Relaxed structures from a DFT study of HF adsorbed on hydroxylated rutile SnO2(110), with 4.7 terminal OH and 4.7 bridging OH per nm²

They can include metastable forms and reference structures, such as a clean host or a free molecule. Learned potentials proposed many of the starting structures, and made any amorphous part.

A slab (FH25O108Sn48), relaxed in r2SCAN+rVV10 with the first 90 atoms held:
182
Lattice="11.7086 0 0 4.0184 10.9974 0 0 0 32" pbc="T T F"
H 0.828 0.143 5.003
H 3.453 1.976 5.006
H 6.062 3.806 5
H 8.692 5.643 5.003
H 11.317 7.475 5.007
H 13.927 9.304 5.001
O 2.922 1.295 5.444
O 5.537 3.125 5.444
O 8.164 4.962 5.444
O 10.786 6.794 5.445
O 13.402 8.622 5.445
O 4.319 10.459 5.444
H 6.565 1.755 5.693
H 9.187 3.588 5.692
H 11.807 5.422 5.694
H 2.718 7.256 5.695
H 5.341 9.089 5.694
H 7.963 10.921 5.693
O 7.095 1.01 6.107
O 9.716 2.843 6.107
O 12.337 4.676 6.109
O 3.249 6.51 6.108
O 5.871 8.343 6.108
O 8.492 10.176 6.108
O 9.669 0.12 7.24
O 12.29 1.953 7.241
O 3.202 3.786 7.242
O 5.824 5.619 7.24
O 8.445 7.452 7.241
O 11.066 9.284 7.242
Sn 2.659 1.777 7.392
Sn 5.279 3.61 7.392
Sn 7.901 5.443 7.391
Sn 10.522 7.275 7.392
Sn 13.143 9.109 7.392
Sn 4.056 10.942 7.392
Sn 8.5 1.793 7.465
Sn 11.122 3.626 7.466
Sn 2.034 5.459 7.466
Sn 4.655 7.292 7.465
Sn 7.277 9.125 7.465
Sn 9.898 10.958 7.466
O 4.719 1.633 7.638
O 7.339 3.466 7.635
O 9.961 5.299 7.638
O 12.582 7.132 7.638
O 3.494 8.965 7.635
O 6.116 10.798 7.637
O 7.262 0.776 8.745
O 9.883 2.609 8.745
O 12.504 4.442 8.746
O 3.417 6.274 8.745
O 6.038 8.107 8.745
O 8.659 9.94 8.746
O 11.658 0.071 9.449
O 2.571 1.904 9.449
O 5.192 3.738 9.449
O 7.813 5.571 9.449
O 10.434 7.403 9.45
O 13.056 9.236 9.45
Sn 1.314 0.911 10.747
O 5.114 1.058 10.712
Sn 3.936 2.744 10.747
O 7.735 2.891 10.712
Sn 6.556 4.577 10.747
O 10.356 4.724 10.713
Sn 9.178 6.41 10.747
O 12.977 6.557 10.713
Sn 11.799 8.243 10.747
O 3.89 8.39 10.713
Sn 14.42 10.076 10.748
O 6.511 10.223 10.714
Sn 7.173 0.904 10.802
Sn 9.794 2.737 10.802
Sn 12.415 4.57 10.802
Sn 3.328 6.403 10.802
Sn 5.949 8.236 10.802
Sn 8.57 10.069 10.803
O 9.226 0.759 10.857
O 11.847 2.592 10.857
O 2.76 4.425 10.857
O 5.381 6.258 10.858
O 8.002 8.091 10.858
O 10.623 9.924 10.857
O 2.657 1.782 12.054
O 5.278 3.615 12.054
O 7.899 5.448 12.054
O 10.52 7.28 12.055
O 13.141 9.114 12.055
O 4.054 10.947 12.054
O 7.127 0.973 12.848
O 9.749 2.804 12.85
O 12.366 4.635 12.848
O 3.281 6.471 12.846
O 5.901 8.303 12.846
O 8.525 10.136 12.847
O 9.644 0.164 14.048
Sn 11.697 0.016 14.1
Sn 2.61 1.851 14.102
O 12.263 1.996 14.059
Sn 5.231 3.681 14.104
O 3.178 3.827 14.052
Sn 7.851 5.514 14.101
O 5.799 5.66 14.053
Sn 10.472 7.347 14.098
O 8.417 7.494 14.055
Sn 7.243 9.178 14.15
Sn 13.095 9.182 14.099
O 11.04 9.328 14.051
Sn 5.848 0.012 14.152
O 4.669 1.695 14.186
Sn 8.469 1.844 14.152
O 7.289 3.527 14.19
Sn 11.084 3.677 14.162
O 9.907 5.361 14.179
Sn 13.709 5.509 14.152
O 12.531 7.196 14.185
Sn 4.623 7.343 14.155
O 3.444 9.028 14.183
O 6.065 10.864 14.182
O 12.449 4.518 15.447
O 3.367 6.347 15.447
O 5.986 8.196 15.447
O 8.598 10.036 15.449
O 7.205 0.867 15.455
O 9.808 2.694 15.466
O 10.39 7.453 16.148
O 11.62 0.133 16.156
O 2.546 1.957 16.163
O 5.165 3.781 16.163
O 7.775 5.608 16.161
O 13.012 9.309 16.152
O 5.093 1.127 17.344
O 10.303 4.777 17.255
O 12.937 6.613 17.256
O 3.841 8.446 17.262
O 6.474 10.287 17.285
Sn 1.287 0.957 17.436
O 7.666 2.92 17.416
Sn 9.15 6.451 17.436
Sn 11.776 8.273 17.422
Sn 14.397 10.114 17.437
Sn 7.145 0.933 17.511
Sn 3.909 2.793 17.452
Sn 9.751 2.805 17.532
Sn 6.521 4.629 17.45
Sn 12.364 4.64 17.504
Sn 3.289 6.462 17.505
Sn 5.901 8.311 17.507
Sn 8.527 10.13 17.503
O 11.831 2.627 17.64
O 2.721 4.459 17.628
O 5.366 6.317 17.617
O 7.98 8.125 17.643
O 10.596 9.932 17.586
O 9.217 0.797 17.654
O 2.69 1.742 18.806
O 5.199 3.744 18.77
O 7.924 5.427 18.801
O 10.558 7.235 18.786
O 13.171 9.067 18.786
O 4.092 10.904 18.794
H 3.215 1.012 19.232
H 11.09 6.488 19.2
H 13.699 8.325 19.205
H 4.623 10.159 19.21
H 8.436 4.702 19.255
O 12.094 5.118 19.449
O 9.609 3.341 19.476
O 3.035 6.945 19.451
O 5.642 8.786 19.456
O 8.344 10.58 19.468
O 6.99 0.912 19.556
H 5.646 3.394 19.604
H 6.251 0.324 19.798
H 11.52 4.454 19.86
H 2.523 6.26 19.905
H 5.114 8.104 19.895
H 7.853 9.888 19.933
H 9.189 2.68 20.039
H 6.821 1.989 20.172
F 6.636 2.956 20.634
